Relaxed structures from a DFT study of a free-standing (101) film of 4 cation layers cut from polar orthorhombic (Pca21) Hf0.5Zr0.5O2; polar axis c, Hf and Zr in alternate planes, with 1 × (OH⁻ added on the positive face and H⁺ added on the negative face) per 37 Å² cell

They can include metastable forms, forms that only their symmetry keeps from distorting, and reference structures, such as a clean host or a free molecule. Many lattices were held, and may come from another functional. Learned potentials proposed many of the starting structures, and made any amorphous part.

A film (2 H, 4 Hf, 17 O and 4 Zr atoms), relaxed in r2SCAN+rVV10:
27
Lattice="5.0387 0 0 0 7.3042 0 0 0 22.5" pbc="T T F"
H 4.68 0.151 6.991
O 0.369 0.346 7.575
O 2.608 5.749 8.906
O 2.288 2.126 9.032
Hf 1.44 0.193 9.2
Zr 1.381 4.078 9.169
O 4.529 3.571 9.305
O 0.39 5.927 10.013
Zr 3.695 2.251 10.663
O 0.383 1.192 10.763
O 2.795 0.17 10.859
O 2.218 3.928 10.92
Hf 3.69 5.544 10.898
O 4.604 3.929 11.892
Zr 1.362 0.258 12.511
O 2.674 2.06 12.562
O 4.615 6.578 12.645
O 2.287 5.603 12.685
Hf 1.272 3.763 13.001
O 0.339 1.925 13.546
Zr 3.717 5.699 14.283
O 2.321 0.223 14.379
Hf 3.593 1.817 14.355
O 0.361 4.742 14.496
O 2.865 3.675 14.614
O 4.508 0.113 15.448
H 0.437 0.097 15.509
